Relaxed structures from a DFT study of the reaction H2S(g) → SH* + H* (dissociative adsorption) at the two atoms of one dimer (bare Si and bare Si) on otherwise Cl-covered Si(001)-2×1

They can include metastable forms and reference structures, such as a clean host or a free molecule. Learned potentials proposed many of the starting structures, and made any amorphous part.

A slab (Cl14H34SSi112), relaxed in r2SCAN+rVV10 with the first 64 atoms held:
161
Lattice="15.3748 0 0 0 15.3748 0 0 0 25" pbc="T T F"
H 1.922 0.789 6
H 5.766 0.789 6
H 9.609 0.789 6
H 13.453 0.789 6
H 1.922 3.055 6
H 5.766 3.055 6
H 9.609 3.055 6
H 13.453 3.055 6
H 1.922 4.633 6
H 5.766 4.633 6
H 9.609 4.633 6
H 13.453 4.633 6
H 1.922 6.899 6
H 5.766 6.899 6
H 9.609 6.899 6
H 13.453 6.899 6
H 1.922 8.476 6
H 5.766 8.476 6
H 9.609 8.476 6
H 13.453 8.476 6
H 1.922 10.742 6
H 5.766 10.742 6
H 9.609 10.742 6
H 13.453 10.742 6
H 1.922 12.32 6
H 5.766 12.32 6
H 9.609 12.32 6
H 13.453 12.32 6
H 1.922 14.586 6
H 5.766 14.586 6
H 9.609 14.586 6
H 13.453 14.586 6
Si 1.922 1.922 6.968
Si 5.766 1.922 6.968
Si 9.609 1.922 6.968
Si 13.453 1.922 6.968
Si 1.922 5.766 6.968
Si 5.766 5.766 6.968
Si 9.609 5.766 6.968
Si 13.453 5.766 6.968
Si 1.922 9.609 6.968
Si 5.766 9.609 6.968
Si 9.609 9.609 6.968
Si 13.453 9.609 6.968
Si 1.922 13.453 6.968
Si 5.766 13.453 6.968
Si 9.609 13.453 6.968
Si 13.453 13.453 6.968
Si 0 1.922 8.327
Si 3.844 1.922 8.327
Si 7.687 1.922 8.327
Si 11.531 1.922 8.327
Si 0 5.766 8.327
Si 3.844 5.766 8.327
Si 7.687 5.766 8.327
Si 11.531 5.766 8.327
Si 0 9.609 8.327
Si 3.844 9.609 8.327
Si 7.687 9.609 8.327
Si 11.531 9.609 8.327
Si 0 13.453 8.327
Si 3.844 13.453 8.327
Si 7.687 13.453 8.327
Si 11.531 13.453 8.327
Si 3.877 0 9.686
Si 7.661 0 9.687
Si 11.561 0.001 9.686
Si 15.343 0 9.684
Si 3.876 3.845 9.685
Si 7.66 3.841 9.681
Si 11.562 3.843 9.685
Si 15.336 3.846 9.689
Si 3.873 7.687 9.683
Si 7.666 7.687 9.683
Si 11.567 7.687 9.684
Si 15.338 7.688 9.685
Si 3.876 11.53 9.685
Si 7.66 11.533 9.681
Si 11.564 11.533 9.684
Si 15.337 11.53 9.689
Si 1.923 0 10.964
Si 9.611 0.001 10.974
Si 1.92 3.845 10.962
Si 9.609 3.84 10.96
Si 1.919 7.688 10.958
Si 9.616 7.686 10.964
Si 1.919 11.533 10.962
Si 9.61 11.534 10.958
Si 5.771 0.001 11.121
Si 13.453 0.001 11.119
Si 5.772 3.841 11.116
Si 13.446 3.857 11.134
Si 5.77 7.685 11.108
Si 13.454 7.687 11.127
Si 5.771 11.533 11.116
Si 13.446 11.52 11.133
Si 1.923 1.923 12.284
Si 9.615 1.926 12.293
Si 1.914 5.768 12.283
Si 9.649 5.761 12.278
Si 1.914 9.608 12.282
Si 9.65 9.614 12.275
Si 9.616 13.448 12.29
Si 1.922 13.453 12.286
Si 5.772 1.923 12.519
Si 13.451 1.924 12.514
Si 5.779 5.769 12.509
Si 13.418 5.777 12.542
Si 5.775 9.604 12.504
Si 13.421 9.597 12.538
Si 5.771 13.45 12.517
Si 13.452 13.452 12.513
Si 3.757 5.758 13.749
Si 7.806 5.761 13.742
Si 3.757 9.616 13.749
Si 7.803 9.605 13.734
Si 0.092 1.922 13.764
Si 3.754 1.922 13.764
Si 7.785 1.923 13.778
Si 11.443 1.934 13.778
Si 0.083 5.77 13.766
Si 11.412 5.874 13.82
Si 11.412 9.5 13.814
Si 0.083 9.606 13.765
Si 11.445 13.444 13.774
Si 0.093 13.453 13.766
Si 3.754 13.454 13.764
Si 7.784 13.451 13.775
Si 8.637 7.685 14.821
Si 3.138 7.687 14.942
Si 8.44 11.514 14.944
Si 0.712 0 14.981
Si 3.132 0.001 14.979
Si 8.413 -0.001 14.986
Si 10.833 0.001 14.983
Si 0.71 3.847 14.977
Si 3.129 3.845 14.974
Si 8.432 3.854 14.962
Si 10.852 3.885 14.964
Si 0.715 7.688 14.984
Si 0.712 11.528 14.976
Si 3.131 11.53 14.971
Si 10.859 11.488 14.957
Si 10.987 7.69 15.32
H 6.372 7.709 16.722
Cl 0.019 0 16.92
Cl 3.837 0.001 16.915
Cl 11.528 0 16.921
Cl 0.02 3.844 16.918
Cl 3.84 3.86 16.911
Cl 7.697 3.947 16.901
Cl 11.511 3.876 16.923
Cl 0.046 7.689 16.932
Cl 3.908 7.69 16.889
Cl 7.721 11.421 16.911
Cl 0.021 11.534 16.917
Cl 3.851 11.517 16.907
Cl 11.504 11.491 16.921
Cl 7.711 15.365 16.926
S 7.708 7.652 16.985
H 7.788 8.995 17.183

A slab (Cl14H34SSi112), relaxed in r2SCAN+rVV10 with the first 64 atoms held:
161
Lattice="15.3748 0 0 0 15.3748 0 0 0 25" pbc="T T F"
H 1.922 0.789 6
H 5.766 0.789 6
H 9.609 0.789 6
H 13.453 0.789 6
H 1.922 3.055 6
H 5.766 3.055 6
H 9.609 3.055 6
H 13.453 3.055 6
H 1.922 4.633 6
H 5.766 4.633 6
H 9.609 4.633 6
H 13.453 4.633 6
H 1.922 6.899 6
H 5.766 6.899 6
H 9.609 6.899 6
H 13.453 6.899 6
H 1.922 8.476 6
H 5.766 8.476 6
H 9.609 8.476 6
H 13.453 8.476 6
H 1.922 10.742 6
H 5.766 10.742 6
H 9.609 10.742 6
H 13.453 10.742 6
H 1.922 12.32 6
H 5.766 12.32 6
H 9.609 12.32 6
H 13.453 12.32 6
H 1.922 14.586 6
H 5.766 14.586 6
H 9.609 14.586 6
H 13.453 14.586 6
Si 1.922 1.922 6.968
Si 5.766 1.922 6.968
Si 9.609 1.922 6.968
Si 13.453 1.922 6.968
Si 1.922 5.766 6.968
Si 5.766 5.766 6.968
Si 9.609 5.766 6.968
Si 13.453 5.766 6.968
Si 1.922 9.609 6.968
Si 5.766 9.609 6.968
Si 9.609 9.609 6.968
Si 13.453 9.609 6.968
Si 1.922 13.453 6.968
Si 5.766 13.453 6.968
Si 9.609 13.453 6.968
Si 13.453 13.453 6.968
Si 0 1.922 8.327
Si 3.844 1.922 8.327
Si 7.687 1.922 8.327
Si 11.531 1.922 8.327
Si 0 5.766 8.327
Si 3.844 5.766 8.327
Si 7.687 5.766 8.327
Si 11.531 5.766 8.327
Si 0 9.609 8.327
Si 3.844 9.609 8.327
Si 7.687 9.609 8.327
Si 11.531 9.609 8.327
Si 0 13.453 8.327
Si 3.844 13.453 8.327
Si 7.687 13.453 8.327
Si 11.531 13.453 8.327
Si 3.877 0 9.686
Si 7.66 0 9.686
Si 11.559 0 9.687
Si 15.344 0 9.683
Si 3.874 3.844 9.685
Si 7.657 3.842 9.681
Si 11.562 3.842 9.684
Si 15.336 3.845 9.687
Si 3.873 7.687 9.682
Si 7.664 7.687 9.681
Si 11.567 7.687 9.682
Si 15.341 7.687 9.683
Si 3.875 11.531 9.685
Si 7.658 11.533 9.681
Si 11.563 11.533 9.682
Si 15.338 11.53 9.688
Si 1.922 -0.001 10.963
Si 9.609 -0.001 10.976
Si 1.918 3.843 10.961
Si 9.608 3.841 10.96
Si 1.92 7.688 10.96
Si 9.615 7.687 10.96
Si 1.92 11.53 10.962
Si 9.61 11.536 10.957
Si 5.77 -0.001 11.122
Si 13.453 0 11.119
Si 5.769 3.843 11.117
Si 13.446 3.854 11.129
Si 5.769 7.688 11.109
Si 13.455 7.687 11.123
Si 5.769 11.532 11.118
Si 13.447 11.521 11.129
Si 1.921 1.922 12.284
Si 9.613 1.926 12.293
Si 1.914 5.765 12.282
Si 9.646 5.762 12.277
Si 1.919 9.608 12.285
Si 9.651 9.614 12.27
Si 9.612 13.448 12.295
Si 1.922 13.452 12.285
Si 5.769 1.924 12.519
Si 13.452 1.923 12.514
Si 5.769 5.772 12.509
Si 13.422 5.776 12.534
Si 5.772 9.603 12.51
Si 13.424 9.599 12.532
Si 5.771 13.451 12.521
Si 13.452 13.452 12.514
Si 7.798 5.772 13.74
Si 7.808 9.613 13.728
Si 0.092 1.922 13.766
Si 3.751 1.921 13.764
Si 7.782 1.924 13.779
Si 11.445 1.931 13.775
Si 0.081 5.767 13.761
Si 3.75 5.764 13.755
Si 11.416 5.875 13.81
Si 11.418 9.502 13.806
Si 0.083 9.607 13.76
Si 3.755 9.609 13.762
Si 7.782 13.449 13.784
Si 11.445 13.443 13.775
Si 0.092 13.451 13.766
Si 3.752 13.453 13.765
Si 8.648 7.696 14.811
Si 8.441 3.862 14.946
Si 0.713 -0.001 14.978
Si 3.131 -0.001 14.978
Si 8.413 0 14.988
Si 10.832 0 14.982
Si 0.711 3.848 14.975
Si 3.131 3.845 14.97
Si 10.859 3.888 14.953
Si 0.706 7.687 14.974
Si 3.125 7.685 14.964
Si 0.711 11.526 14.975
Si 3.13 11.529 14.974
Si 8.438 11.511 14.956
Si 10.856 11.487 14.953
Si 10.999 7.69 15.312
Cl 3.839 0.002 16.913
Cl 7.712 0.002 16.929
Cl 11.529 0.001 16.921
Cl 0.019 3.844 16.916
Cl 3.851 3.851 16.906
Cl 11.508 3.884 16.916
Cl 7.735 3.954 16.919
Cl 0.003 7.687 16.912
Cl 3.849 7.672 16.907
S 7.564 7.704 16.93
Cl 7.732 11.373 16.908
Cl 0.015 11.529 16.915
Cl 3.841 11.525 16.911
Cl 11.513 11.489 16.915
Cl 0.014 15.373 16.916
H 7.777 6.386 17.188
H 8.657 8.1 17.619

A slab (Cl14H34SSi112), relaxed in r2SCAN+rVV10 with the first 64 atoms held:
161
Lattice="15.3748 0 0 0 15.3748 0 0 0 25" pbc="T T F"
H 1.922 0.789 6
H 5.766 0.789 6
H 9.609 0.789 6
H 13.453 0.789 6
H 1.922 3.055 6
H 5.766 3.055 6
H 9.609 3.055 6
H 13.453 3.055 6
H 1.922 4.633 6
H 5.766 4.633 6
H 9.609 4.633 6
H 13.453 4.633 6
H 1.922 6.899 6
H 5.766 6.899 6
H 9.609 6.899 6
H 13.453 6.899 6
H 1.922 8.476 6
H 5.766 8.476 6
H 9.609 8.476 6
H 13.453 8.476 6
H 1.922 10.742 6
H 5.766 10.742 6
H 9.609 10.742 6
H 13.453 10.742 6
H 1.922 12.32 6
H 5.766 12.32 6
H 9.609 12.32 6
H 13.453 12.32 6
H 1.922 14.586 6
H 5.766 14.586 6
H 9.609 14.586 6
H 13.453 14.586 6
Si 1.922 1.922 6.968
Si 5.766 1.922 6.968
Si 9.609 1.922 6.968
Si 13.453 1.922 6.968
Si 1.922 5.766 6.968
Si 5.766 5.766 6.968
Si 9.609 5.766 6.968
Si 13.453 5.766 6.968
Si 1.922 9.609 6.968
Si 5.766 9.609 6.968
Si 9.609 9.609 6.968
Si 13.453 9.609 6.968
Si 1.922 13.453 6.968
Si 5.766 13.453 6.968
Si 9.609 13.453 6.968
Si 13.453 13.453 6.968
Si 0 1.922 8.327
Si 3.844 1.922 8.327
Si 7.687 1.922 8.327
Si 11.531 1.922 8.327
Si 0 5.766 8.327
Si 3.844 5.766 8.327
Si 7.687 5.766 8.327
Si 11.531 5.766 8.327
Si 0 9.609 8.327
Si 3.844 9.609 8.327
Si 7.687 9.609 8.327
Si 11.531 9.609 8.327
Si 0 13.453 8.327
Si 3.844 13.453 8.327
Si 7.687 13.453 8.327
Si 11.531 13.453 8.327
Si 3.875 0 9.683
Si 7.658 0 9.686
Si 11.558 0 9.686
Si 15.342 0 9.685
Si 3.883 3.845 9.688
Si 7.656 3.842 9.684
Si 11.56 3.842 9.681
Si 15.344 3.844 9.685
Si 3.88 7.687 9.684
Si 7.652 7.687 9.683
Si 11.553 7.687 9.682
Si 15.345 7.687 9.682
Si 3.883 11.529 9.688
Si 7.655 11.533 9.683
Si 11.56 11.533 9.68
Si 15.345 11.531 9.684
Si 1.922 0 10.963
Si 9.608 0.001 10.973
Si 1.925 3.843 10.961
Si 9.61 3.841 10.96
Si 1.924 7.687 10.958
Si 9.603 7.686 10.962
Si 1.925 11.532 10.961
Si 9.609 11.535 10.956
Si 5.765 0.001 11.119
Si 13.449 0.001 11.12
Si 13.448 3.842 11.117
Si 5.773 3.856 11.133
Si 5.764 7.687 11.126
Si 13.448 7.686 11.108
Si 5.772 11.519 11.132
Si 13.449 11.533 11.115
Si 1.922 1.922 12.286
Si 9.604 1.926 12.292
Si 1.929 5.766 12.282
Si 9.57 5.761 12.279
Si 1.93 9.608 12.281
Si 9.568 9.616 12.273
Si 9.604 13.449 12.29
Si 1.923 13.453 12.285
Si 5.768 1.924 12.515
Si 13.447 1.923 12.519
Si 5.8 5.777 12.541
Si 13.441 5.77 12.508
Si 5.798 9.597 12.539
Si 13.443 9.605 12.504
Si 5.767 13.451 12.514
Si 13.449 13.451 12.517
Si 0.087 5.758 13.749
Si 11.413 5.76 13.742
Si 0.088 9.617 13.747
Si 11.414 9.604 13.731
Si 0.09 1.921 13.765
Si 3.753 1.923 13.766
Si 7.776 1.933 13.776
Si 11.434 1.924 13.777
Si 3.76 5.769 13.765
Si 7.807 5.873 13.818
Si 7.806 9.499 13.813
Si 3.76 9.606 13.765
Si 7.774 13.445 13.774
Si 0.091 13.455 13.764
Si 3.752 13.453 13.766
Si 11.435 13.452 13.775
Si 10.582 7.686 14.821
Si 0.707 7.688 14.939
Si 10.778 11.514 14.941
Si 0.713 0 14.979
Si 3.132 0.001 14.979
Si 8.388 0.001 14.981
Si 10.807 0 14.985
Si 0.715 3.844 14.972
Si 3.133 3.847 14.976
Si 8.367 3.885 14.962
Si 10.787 3.855 14.964
Si 3.128 7.687 14.981
Si 0.714 11.531 14.969
Si 3.133 11.528 14.976
Si 8.36 11.488 14.954
Si 8.231 7.69 15.318
H 12.844 7.714 16.724
Cl 0.007 -0.001 16.915
Cl 3.831 0.001 16.917
Cl 3.824 3.844 16.917
Cl 0.004 3.858 16.91
Cl 7.702 3.873 16.918
Cl 11.518 3.948 16.904
Cl 3.806 7.689 16.927
Cl 15.308 7.691 16.884
Cl 11.495 11.422 16.909
Cl 3.823 11.532 16.917
Cl 7.712 11.495 16.917
Cl 15.37 11.515 16.906
Cl 7.691 15.371 16.921
Cl 11.51 15.367 16.925
S 11.508 7.66 16.985
H 11.427 9.005 17.18
